Relaxed structures from a DFT study of CF2 adsorbed on TiN(111), with a full layer of NH in the places of the next N

They can include metastable forms and reference structures, such as a clean host or a free molecule. Learned potentials proposed many of the starting structures, and made any amorphous part.

A slab (CF2H12N48O12Ti48), relaxed in r2SCAN+rVV10 with the first 48 atoms held:
123
Lattice="10.3475 0 0 -5.1737 8.9612 0 0 0 27" pbc="T T F"
O 1.725 0 5
O 6.898 0 5
O -0.862 1.494 5
O 4.311 1.494 5
O 1.725 2.987 5
O 6.898 2.987 5
O -0.862 4.481 5
O 4.311 4.481 5
O -3.449 5.974 5
O 1.725 5.974 5
O -0.862 7.468 5
O 4.311 7.468 5
Ti 3.449 0 5.95
Ti 8.623 0 5.95
Ti 0.862 1.494 5.95
Ti 6.036 1.494 5.95
Ti -1.725 2.987 5.95
Ti 3.449 2.987 5.95
Ti 0.862 4.481 5.95
Ti 6.036 4.481 5.95
Ti -1.725 5.974 5.95
Ti 3.449 5.974 5.95
Ti -4.311 7.468 5.95
Ti 0.862 7.468 5.95
N 0 0 7.17
N 5.174 0 7.17
N 2.587 1.494 7.17
N 7.761 1.494 7.17
N 0 2.987 7.17
N 5.174 2.987 7.17
N -2.587 4.481 7.17
N 2.587 4.481 7.17
N 0 5.974 7.17
N 5.174 5.974 7.17
N -2.587 7.468 7.17
N 2.587 7.468 7.17
Ti 1.725 0 8.389
Ti 6.898 0 8.389
Ti -0.862 1.494 8.389
Ti 4.311 1.494 8.389
Ti 1.725 2.987 8.389
Ti 6.898 2.987 8.389
Ti -0.862 4.481 8.389
Ti 4.311 4.481 8.389
Ti -3.449 5.974 8.389
Ti 1.725 5.974 8.389
Ti -0.862 7.468 8.389
Ti 4.311 7.468 8.389
N 8.622 0.004 9.614
N 0.863 1.488 9.615
N 6.033 1.498 9.606
N -1.723 2.987 9.602
N 3.45 2.989 9.602
N 0.867 4.481 9.606
N 6.035 4.487 9.616
N -1.721 5.976 9.614
N 3.455 5.977 9.616
N 0.862 7.469 9.602
N 6.035 7.466 9.616
N -1.73 8.959 9.615
Ti 2.597 1.511 10.82
Ti 7.757 1.514 10.835
Ti -0.006 2.989 10.822
Ti 5.161 2.996 10.836
Ti -2.579 4.476 10.82
Ti 2.601 4.474 10.836
Ti 0.02 5.981 10.835
Ti 2.579 7.472 10.82
Ti 0.005 8.957 10.822
Ti 5.183 5.99 10.867
Ti -2.604 7.465 10.852
Ti 5.18 8.945 10.852
N -0.863 1.498 12.037
N 4.308 1.497 12.041
N 1.729 2.986 12.041
N 6.904 2.987 12.039
N -0.864 4.479 12.039
N 1.722 5.979 12.039
N -0.859 7.469 12.037
N 1.724 8.959 12.039
N 4.314 4.486 12.062
N 6.879 5.995 12.086
N 4.339 7.462 12.087
N -3.467 8.931 12.086
Ti 6.087 4.427 13.221
Ti 3.377 5.991 13.221
Ti 3.454 0.009 13.258
Ti 8.607 0.008 13.25
Ti 0.868 1.502 13.258
Ti 6.035 1.492 13.266
Ti -1.713 2.989 13.295
Ti 3.454 2.995 13.298
Ti 0.861 4.479 13.266
Ti -1.71 5.965 13.25
Ti 0.858 7.478 13.295
Ti 6.035 7.466 13.572
N 5.177 0.005 14.345
N 2.589 1.498 14.339
N 7.756 1.496 14.342
N 0.003 2.992 14.345
N -2.575 4.471 14.336
N 0.004 5.972 14.342
N 2.573 7.473 14.336
N -0.04 0.09 14.356
N 5.173 2.975 14.352
N 2.576 4.474 14.352
N -2.489 7.478 14.356
N 5.069 5.793 14.633
H 4.614 5.007 15.105
H 7.71 4.537 15.346
H 2.662 7.452 15.346
H 5.17 0.011 15.36
H 10.198 0.158 15.361
H 2.573 1.47 15.353
H 7.749 1.47 15.356
H 5.245 2.907 15.363
H 0.011 2.989 15.36
H 2.482 4.502 15.363
H -0.015 5.952 15.356
H -2.376 7.417 15.361
C 5.608 6.726 15.5
F 6.528 6.159 16.389
F 4.657 7.239 16.389

A slab (CF2H12N48O12Ti48), relaxed in r2SCAN+rVV10 with the first 48 atoms held:
123
Lattice="10.3475 0 0 -5.1737 8.9612 0 0 0 27" pbc="T T F"
O 1.725 0 5
O 6.898 0 5
O -0.862 1.494 5
O 4.311 1.494 5
O 1.725 2.987 5
O 6.898 2.987 5
O -0.862 4.481 5
O 4.311 4.481 5
O -3.449 5.974 5
O 1.725 5.974 5
O -0.862 7.468 5
O 4.311 7.468 5
Ti 3.449 0 5.95
Ti 8.623 0 5.95
Ti 0.862 1.494 5.95
Ti 6.036 1.494 5.95
Ti -1.725 2.987 5.95
Ti 3.449 2.987 5.95
Ti 0.862 4.481 5.95
Ti 6.036 4.481 5.95
Ti -1.725 5.974 5.95
Ti 3.449 5.974 5.95
Ti -4.311 7.468 5.95
Ti 0.862 7.468 5.95
N 0 0 7.17
N 5.174 0 7.17
N 2.587 1.494 7.17
N 7.761 1.494 7.17
N 0 2.987 7.17
N 5.174 2.987 7.17
N -2.587 4.481 7.17
N 2.587 4.481 7.17
N 0 5.974 7.17
N 5.174 5.974 7.17
N -2.587 7.468 7.17
N 2.587 7.468 7.17
Ti 1.725 0 8.389
Ti 6.898 0 8.389
Ti -0.862 1.494 8.389
Ti 4.311 1.494 8.389
Ti 1.725 2.987 8.389
Ti 6.898 2.987 8.389
Ti -0.862 4.481 8.389
Ti 4.311 4.481 8.389
Ti -3.449 5.974 8.389
Ti 1.725 5.974 8.389
Ti -0.862 7.468 8.389
Ti 4.311 7.468 8.389
N 3.447 0.005 9.613
N 0.855 1.493 9.612
N 6.038 1.495 9.614
N -1.723 2.987 9.612
N 3.455 2.986 9.614
N 0.862 4.482 9.611
N 6.044 4.474 9.611
N -1.727 5.982 9.606
N 3.451 5.971 9.611
N 0.863 7.477 9.612
N 6.034 7.467 9.61
N 3.446 8.954 9.613
Ti 5.166 0.01 10.83
Ti 2.566 1.504 10.832
Ti 7.773 1.489 10.837
Ti 0.011 2.993 10.829
Ti 5.182 2.988 10.845
Ti -2.57 4.491 10.837
Ti 2.589 4.472 10.84
Ti -0.008 5.983 10.82
Ti 5.181 5.957 10.814
Ti 2.586 7.449 10.842
Ti -2.595 7.479 10.845
Ti 5.17 8.957 10.839
N 1.727 0.001 12.049
N 1.719 5.98 12.04
N 6.894 5.973 12.049
N -0.862 7.469 12.05
N 4.303 7.475 12.048
N 6.897 0.003 12.052
N -0.854 1.494 12.056
N 4.324 1.496 12.054
N 1.717 2.986 12.066
N 6.907 2.987 12.057
N -0.865 4.472 12.052
N 4.311 4.484 12.054
Ti 0.876 4.579 13.192
Ti 3.452 0.008 13.284
Ti 0.877 1.434 13.253
Ti 3.444 2.99 13.289
Ti 8.564 2.971 13.282
Ti 6.035 4.498 13.287
Ti -1.723 5.986 13.286
Ti 3.456 5.979 13.275
Ti 0.856 7.483 13.286
Ti 6.032 7.465 13.274
Ti 8.594 0.056 13.371
Ti 6.092 1.505 13.374
N 2.589 1.487 14.349
N 7.774 1.508 14.279
N -2.579 4.49 14.346
N 0 5.981 14.347
N -2.589 7.469 14.348
N 5.167 0.001 14.362
N 5.159 3 14.359
N 2.556 4.472 14.36
N 5.167 5.972 14.359
N 2.584 7.457 14.354
N 5.179 8.94 14.36
N 0.059 2.894 14.664
H 0.973 3.348 14.861
H 2.531 1.476 15.363
H 5.171 3.001 15.374
H -2.547 4.471 15.36
H 2.631 4.576 15.368
H -0.003 5.896 15.359
H 5.165 5.988 15.374
H -2.593 7.456 15.363
H 2.564 7.453 15.369
H -5.104 8.943 15.373
H -0.013 8.936 15.376
H 9.068 2.003 16
C -0.394 2.633 15.963
F 0.608 2.038 16.728
F -0.662 3.809 16.656

A slab (CF2H12N48O12Ti48), relaxed in rev-vdW-DF2 with the first 48 atoms held:
123
Lattice="10.362 0 0 -5.181 8.9737 0 0 0 27.0378" pbc="T T F"
O 1.727 0 5.007
O 6.908 0 5.007
O -0.863 1.496 5.007
O 4.317 1.496 5.007
O 1.727 2.991 5.007
O 6.908 2.991 5.007
O -0.863 4.487 5.007
O 4.317 4.487 5.007
O -3.454 5.982 5.007
O 1.727 5.982 5.007
O -0.863 7.479 5.007
O 4.317 7.479 5.007
Ti 3.454 0 5.958
Ti 8.635 0 5.958
Ti 0.863 1.496 5.958
Ti 6.045 1.496 5.958
Ti -1.727 2.991 5.958
Ti 3.454 2.991 5.958
Ti 0.863 4.487 5.958
Ti 6.045 4.487 5.958
Ti -1.727 5.982 5.958
Ti 3.454 5.982 5.958
Ti -4.317 7.479 5.958
Ti 0.863 7.479 5.958
N 0 0 7.18
N 5.181 0 7.18
N 2.591 1.496 7.18
N 7.772 1.496 7.18
N 0 2.991 7.18
N 5.181 2.991 7.18
N -2.591 4.487 7.18
N 2.591 4.487 7.18
N 0 5.982 7.18
N 5.181 5.982 7.18
N -2.591 7.479 7.18
N 2.591 7.479 7.18
Ti 1.727 0 8.401
Ti 6.908 0 8.401
Ti -0.863 1.496 8.401
Ti 4.317 1.496 8.401
Ti 1.727 2.991 8.401
Ti 6.908 2.991 8.401
Ti -0.863 4.487 8.401
Ti 4.317 4.487 8.401
Ti -3.454 5.982 8.401
Ti 1.727 5.982 8.401
Ti -0.863 7.479 8.401
Ti 4.317 7.479 8.401
N 3.457 -0.001 9.626
N 0.864 1.49 9.628
N 6.049 1.497 9.619
N -1.726 2.992 9.618
N 3.456 2.992 9.615
N 0.862 4.485 9.619
N 6.044 4.495 9.628
N -1.732 5.987 9.628
N 3.455 5.98 9.626
N -4.319 7.482 9.629
N 0.864 7.477 9.616
N 3.461 8.972 9.628
Ti 2.6 1.501 10.837
Ti 5.177 2.993 10.837
Ti -2.581 4.475 10.836
Ti 2.587 4.47 10.848
Ti 0.004 5.988 10.838
Ti 2.586 7.476 10.836
Ti 0.022 8.969 10.848
Ti 7.784 1.504 10.851
Ti -0.011 2.987 10.851
Ti 5.187 6.004 10.871
Ti -2.606 7.484 10.868
Ti -5.173 8.966 10.88
N -0.86 1.492 12.078
N 4.317 1.5 12.054
N 1.733 2.993 12.054
N 6.913 2.994 12.058
N -0.867 4.486 12.058
N 4.318 4.484 12.054
N -3.472 6.017 12.103
N 1.726 5.986 12.054
N -0.86 7.477 12.053
N 4.347 7.486 12.103
N -3.472 8.954 12.103
N 1.726 8.972 12.055
Ti 0.918 1.555 13.239
Ti 3.38 8.958 13.238
Ti 3.469 0.018 13.266
Ti 6.042 1.504 13.28
Ti -1.72 2.988 13.312
Ti 3.466 3 13.307
Ti 0.862 4.497 13.281
Ti 6.051 4.487 13.276
Ti -1.724 5.981 13.275
Ti 3.438 5.981 13.268
Ti 0.857 7.476 13.306
Ti -4.319 7.486 13.582
N 5.185 0.005 14.368
N 2.604 1.509 14.361
N 7.761 1.501 14.378
N 0.002 3.004 14.378
N 5.184 2.989 14.372
N -2.587 4.484 14.365
N 2.587 4.487 14.369
N 5.141 5.894 14.383
N 0.003 5.98 14.371
N -2.49 7.47 14.382
N 2.575 7.474 14.362
N -0.101 0.179 14.66
H 9.79 0.974 15.124
H 5.169 0.007 15.392
H 2.546 1.433 15.38
H 7.663 1.461 15.397
H 5.193 2.976 15.395
H 0.079 3.061 15.399
H 2.58 4.495 15.393
H 7.76 4.496 15.389
H 5.03 5.817 15.396
H -0.001 5.961 15.395
H -2.375 7.523 15.396
H 2.66 7.48 15.382
C -4.745 8.223 15.531
F 4.661 7.7 16.43
F -3.817 8.793 16.431

A slab (CF2H12N48O12Ti48), relaxed in vdW-DF2 with the first 48 atoms held:
123
Lattice="10.6041 0 0 -5.3021 9.1834 0 0 0 27.6696" pbc="T T F"
O 1.768 0 5.124
O 7.069 0 5.124
O -0.883 1.531 5.124
O 4.418 1.531 5.124
O 1.768 3.061 5.124
O 7.069 3.061 5.124
O -0.883 4.592 5.124
O 4.418 4.592 5.124
O -3.535 6.122 5.124
O 1.768 6.122 5.124
O -0.883 7.653 5.124
O 4.418 7.653 5.124
Ti 3.534 0 6.098
Ti 8.837 0 6.098
Ti 0.883 1.531 6.098
Ti 6.186 1.531 6.098
Ti -1.768 3.061 6.098
Ti 3.534 3.061 6.098
Ti 0.883 4.592 6.098
Ti 6.186 4.592 6.098
Ti -1.768 6.122 6.098
Ti 3.534 6.122 6.098
Ti -4.418 7.653 6.098
Ti 0.883 7.653 6.098
N 0 0 7.348
N 5.302 0 7.348
N 2.651 1.531 7.348
N 7.953 1.531 7.348
N 0 3.061 7.348
N 5.302 3.061 7.348
N -2.651 4.592 7.348
N 2.651 4.592 7.348
N 0 6.122 7.348
N 5.302 6.122 7.348
N -2.651 7.653 7.348
N 2.651 7.653 7.348
Ti 1.768 0 8.597
Ti 7.069 0 8.597
Ti -0.883 1.531 8.597
Ti 4.418 1.531 8.597
Ti 1.768 3.061 8.597
Ti 7.069 3.061 8.597
Ti -0.883 4.592 8.597
Ti 4.418 4.592 8.597
Ti -3.535 6.122 8.597
Ti 1.768 6.122 8.597
Ti -0.883 7.653 8.597
Ti 4.418 7.653 8.597
N 6.19 1.532 9.842
N -1.767 3.061 9.838
N 3.536 3.062 9.837
N 0.882 4.59 9.843
N 0.884 7.652 9.838
N 3.538 -0.001 9.85
N 0.884 1.524 9.853
N 6.185 4.599 9.852
N -1.772 6.126 9.852
N 3.534 6.12 9.851
N -4.42 7.657 9.853
N 3.541 9.181 9.853
Ti 2.66 1.539 11.088
Ti 7.968 1.544 11.101
Ti -0.017 3.056 11.1
Ti 5.291 3.062 11.088
Ti -2.637 4.572 11.084
Ti 2.649 4.568 11.102
Ti 0.008 6.133 11.089
Ti 5.312 6.15 11.128
Ti -2.674 7.658 11.125
Ti 2.642 7.651 11.086
Ti -5.29 9.167 11.14
Ti 0.026 9.175 11.103
N 4.415 1.535 12.333
N 1.772 3.062 12.335
N 7.074 3.062 12.334
N -0.886 4.589 12.334
N 4.416 4.587 12.332
N 1.767 6.128 12.333
N -0.878 7.652 12.331
N 1.766 9.181 12.335
N -0.882 1.528 12.356
N -3.549 6.149 12.377
N 4.446 7.664 12.388
N -3.558 9.166 12.389
Ti 0.94 1.597 13.547
Ti 3.453 9.17 13.544
Ti 3.548 0.021 13.572
Ti 6.184 1.541 13.595
Ti -1.763 3.06 13.636
Ti 3.549 3.071 13.643
Ti 0.88 4.602 13.595
Ti 6.193 4.592 13.579
Ti -1.766 6.12 13.579
Ti 3.516 6.123 13.572
Ti 0.874 7.649 13.642
Ti -4.413 7.649 13.916
N 5.305 0.004 14.681
N 2.667 1.544 14.675
N 7.934 1.545 14.687
N -0.001 3.086 14.687
N 5.303 3.059 14.685
N -2.649 4.589 14.675
N 2.647 4.591 14.681
N 5.266 6.034 14.692
N 0.002 6.121 14.685
N -2.554 7.64 14.692
N 2.632 7.646 14.675
N -0.125 0.219 15.025
H 10.033 0.978 15.548
H 5.282 0.02 15.7
H 2.604 1.462 15.688
H 7.869 1.499 15.704
H 0.066 3.113 15.705
H 5.332 3.054 15.704
H 2.636 4.615 15.7
H 7.941 4.607 15.694
H 5.162 5.961 15.702
H -0.014 6.09 15.703
H -2.444 7.692 15.702
H 2.731 7.656 15.689
C -4.873 8.444 15.863
F 4.758 7.908 16.793
F -3.923 9.019 16.793

A slab (CF2H12N48O12Ti48), relaxed in rev-vdW-DF2 with the first 48 atoms held:
123
Lattice="10.362 0 0 -5.181 8.9737 0 0 0 27.0378" pbc="T T F"
O 1.727 0 5.007
O 6.908 0 5.007
O -0.863 1.496 5.007
O 4.317 1.496 5.007
O 1.727 2.991 5.007
O 6.908 2.991 5.007
O -0.863 4.487 5.007
O 4.317 4.487 5.007
O -3.454 5.982 5.007
O 1.727 5.982 5.007
O -0.863 7.479 5.007
O 4.317 7.479 5.007
Ti 3.454 0 5.958
Ti 8.635 0 5.958
Ti 0.863 1.496 5.958
Ti 6.045 1.496 5.958
Ti -1.727 2.991 5.958
Ti 3.454 2.991 5.958
Ti 0.863 4.487 5.958
Ti 6.045 4.487 5.958
Ti -1.727 5.982 5.958
Ti 3.454 5.982 5.958
Ti -4.317 7.479 5.958
Ti 0.863 7.479 5.958
N 0 0 7.18
N 5.181 0 7.18
N 2.591 1.496 7.18
N 7.772 1.496 7.18
N 0 2.991 7.18
N 5.181 2.991 7.18
N -2.591 4.487 7.18
N 2.591 4.487 7.18
N 0 5.982 7.18
N 5.181 5.982 7.18
N -2.591 7.479 7.18
N 2.591 7.479 7.18
Ti 1.727 0 8.401
Ti 6.908 0 8.401
Ti -0.863 1.496 8.401
Ti 4.317 1.496 8.401
Ti 1.727 2.991 8.401
Ti 6.908 2.991 8.401
Ti -0.863 4.487 8.401
Ti 4.317 4.487 8.401
Ti -3.454 5.982 8.401
Ti 1.727 5.982 8.401
Ti -0.863 7.479 8.401
Ti 4.317 7.479 8.401
N 3.457 0.001 9.624
N 8.637 0.001 9.623
N 0.864 1.496 9.624
N 6.046 1.495 9.625
N -1.728 2.993 9.623
N 3.454 2.99 9.625
N 0.863 4.487 9.623
N 6.044 4.488 9.623
N -1.727 5.985 9.624
N 3.453 5.982 9.623
N -4.317 7.479 9.623
N 0.865 7.48 9.625
Ti 0.004 0.002 10.848
Ti 0 2.992 10.849
Ti 5.182 2.992 10.847
Ti 2.59 4.487 10.849
Ti 0.001 5.985 10.847
Ti 5.185 0.002 10.856
Ti 2.59 1.492 10.853
Ti 7.777 1.494 10.851
Ti -2.592 4.491 10.85
Ti 5.181 5.986 10.85
Ti -2.591 7.485 10.853
Ti 2.596 7.483 10.852
N 1.727 0.001 12.073
N 6.91 0.001 12.072
N -0.862 1.492 12.068
N 4.318 1.495 12.069
N 1.726 2.991 12.066
N 6.908 2.991 12.066
N -0.862 4.488 12.064
N 4.318 4.487 12.064
N -3.455 5.985 12.066
N 1.727 5.985 12.066
N -0.863 7.481 12.07
N 4.32 7.484 12.068
Ti 3.455 0.003 13.312
Ti 8.626 0.002 13.299
Ti 0.869 1.507 13.286
Ti 6.052 1.501 13.309
Ti -1.725 2.997 13.293
Ti 3.456 2.994 13.295
Ti 0.862 4.486 13.305
Ti 6.043 4.495 13.306
Ti -1.726 5.987 13.295
Ti 3.455 5.983 13.293
Ti -4.312 7.473 13.285
Ti 0.87 7.479 13.309
N 5.18 0.001 14.384
N 2.585 1.497 14.382
N 7.77 1.502 14.374
N 0.001 3 14.364
N 5.179 2.993 14.379
N -2.59 4.49 14.375
N 2.591 4.486 14.375
N -0.003 5.983 14.379
N 5.182 5.975 14.364
N -2.597 7.479 14.382
N 2.588 7.474 14.374
N 10.352 0.001 14.477
H 7.859 1.477 15.394
H 2.607 1.552 15.404
H -0.031 2.905 15.382
H 5.183 2.997 15.403
H 2.592 4.495 15.399
H 7.775 4.465 15.399
H 0.002 5.963 15.403
H 5.147 6.058 15.384
H -2.575 7.411 15.404
H 2.676 7.484 15.394
H 0.017 8.968 15.408
C -5.033 8.972 15.835
H -3.989 8.969 16.198
F -0.469 1.103 16.495
F 4.705 7.872 16.493

A slab (CF2H12N48O12Ti48), relaxed in vdW-DF2 with the first 48 atoms held:
123
Lattice="10.6041 0 0 -5.3021 9.1834 0 0 0 27.6696" pbc="T T F"
O 1.768 0 5.124
O 7.069 0 5.124
O -0.883 1.531 5.124
O 4.418 1.531 5.124
O 1.768 3.061 5.124
O 7.069 3.061 5.124
O -0.883 4.592 5.124
O 4.418 4.592 5.124
O -3.535 6.122 5.124
O 1.768 6.122 5.124
O -0.883 7.653 5.124
O 4.418 7.653 5.124
Ti 3.534 0 6.098
Ti 8.837 0 6.098
Ti 0.883 1.531 6.098
Ti 6.186 1.531 6.098
Ti -1.768 3.061 6.098
Ti 3.534 3.061 6.098
Ti 0.883 4.592 6.098
Ti 6.186 4.592 6.098
Ti -1.768 6.122 6.098
Ti 3.534 6.122 6.098
Ti -4.418 7.653 6.098
Ti 0.883 7.653 6.098
N 0 0 7.348
N 5.302 0 7.348
N 2.651 1.531 7.348
N 7.953 1.531 7.348
N 0 3.061 7.348
N 5.302 3.061 7.348
N -2.651 4.592 7.348
N 2.651 4.592 7.348
N 0 6.122 7.348
N 5.302 6.122 7.348
N -2.651 7.653 7.348
N 2.651 7.653 7.348
Ti 1.768 0 8.597
Ti 7.069 0 8.597
Ti -0.883 1.531 8.597
Ti 4.418 1.531 8.597
Ti 1.768 3.061 8.597
Ti 7.069 3.061 8.597
Ti -0.883 4.592 8.597
Ti 4.418 4.592 8.597
Ti -3.535 6.122 8.597
Ti 1.768 6.122 8.597
Ti -0.883 7.653 8.597
Ti 4.418 7.653 8.597
N 3.538 0 9.848
N 8.839 0.001 9.847
N 0.884 1.53 9.847
N 6.188 1.53 9.849
N -1.768 3.064 9.847
N 3.535 3.06 9.848
N 0.883 4.592 9.847
N 6.185 4.592 9.847
N -1.767 6.124 9.848
N 3.534 6.12 9.847
N -4.418 7.654 9.847
N 0.886 7.654 9.849
Ti 0.003 0.002 11.097
Ti 5.306 0.002 11.109
Ti 2.65 1.525 11.105
Ti 7.96 1.528 11.104
Ti 0 3.061 11.102
Ti 5.304 3.062 11.099
Ti -2.653 4.596 11.103
Ti 2.65 4.59 11.102
Ti 0.002 6.125 11.099
Ti 5.302 6.125 11.102
Ti -2.652 7.661 11.105
Ti 2.659 7.658 11.104
N -0.88 1.525 12.346
N 4.419 1.53 12.347
N 1.767 3.06 12.345
N 7.07 3.06 12.344
N -0.882 4.592 12.343
N 4.42 4.591 12.343
N -3.535 6.124 12.345
N 1.768 6.124 12.344
N -0.883 7.655 12.348
N 4.422 7.66 12.346
N 1.766 0.001 12.352
N 7.073 0 12.35
Ti 3.539 0.003 13.628
Ti 8.827 0.002 13.613
Ti 0.892 1.544 13.595
Ti 6.197 1.536 13.626
Ti -1.766 3.069 13.609
Ti 3.537 3.061 13.61
Ti 0.881 4.589 13.625
Ti 6.183 4.601 13.626
Ti -1.765 6.129 13.61
Ti 3.535 6.12 13.608
Ti -4.411 7.644 13.594
Ti 0.894 7.654 13.626
N 5.304 0 14.697
N 2.65 1.531 14.694
N 7.952 1.538 14.685
N 0 3.071 14.676
N 5.301 3.061 14.692
N -2.65 4.594 14.688
N 2.651 4.589 14.688
N -0.001 6.122 14.692
N 5.302 6.112 14.676
N 2.649 7.646 14.684
N -2.652 7.653 14.694
N 10.595 0 14.803
H 8.043 1.515 15.7
H 2.659 1.571 15.712
H -0.031 2.976 15.689
H 5.302 3.064 15.712
H 2.656 4.598 15.707
H 7.96 4.576 15.707
H 0 6.111 15.711
H 5.267 6.202 15.69
H -2.643 7.605 15.712
H 2.74 7.66 15.699
H 0.016 9.18 15.716
C -5.164 9.181 16.158
H -4.148 9.178 16.56
F -0.507 1.126 16.836
F 4.791 8.054 16.831
